Relaxed structures: Cmcm NiB(010) on P-6m2 WC(10-10)

1 cell of NiB(010) on 1 of WC(10-10), with [100] along [0001]; the film is strained by −1.8% and −2.6% in the plane and +2.1% along its normal. The learned potential PET-MAD placed the film on the substrate, for up to three pairs of terminations. DFT then relaxed up to 6 Å on each side of the interface, with the rest of the substrate held and the rest of the film rigid, and the same atoms of each slab alone.

The interface (6 B, 5 C, 6 Ni and 5 W atoms), relaxed in r2SCAN+rVV10:
22
Lattice="2.8329 0 0 0 2.9049 0 0 0 35.84" pbc="T T F"
W 2.83 2.905 6.954
C 1.413 1.452 7.681
W 2.831 1.453 9.385
C 1.411 0 10.241
W 0 0 11.915
C 1.416 1.453 12.754
W 0.001 1.453 14.432
C 1.417 0 15.258
W 0.001 2.901 16.935
C 1.417 1.452 17.686
Ni 1.418 2.778 19.299
B 0.003 1.352 19.984
B 0.003 2.805 20.937
Ni 1.42 1.353 21.547
Ni 0.004 2.807 23.073
B 1.42 1.354 23.658
B 1.421 2.807 24.681
Ni 0.003 1.355 25.256
Ni 1.42 2.807 26.766
B 0.005 1.356 27.384
B 0.005 2.808 28.436
Ni 1.422 1.357 28.873

The strained slab of Cmcm NiB(010) alone (6 B and 6 Ni atoms), relaxed in r2SCAN+rVV10:
12
Lattice="2.8329 0 0 0 2.9049 0 0 0 23.04" pbc="T T F"
Ni 1.428 2.809 6.806
B 0.012 1.357 7.242
B 0.012 2.809 8.29
Ni 1.429 1.356 8.928
Ni 0.013 2.809 10.427
B 1.429 1.356 11.005
B 1.429 2.809 12.029
Ni 0.011 1.357 12.604
Ni 1.429 2.809 14.114
B 0.013 1.357 14.732
B 0.014 2.81 15.783
Ni 1.431 1.358 16.221
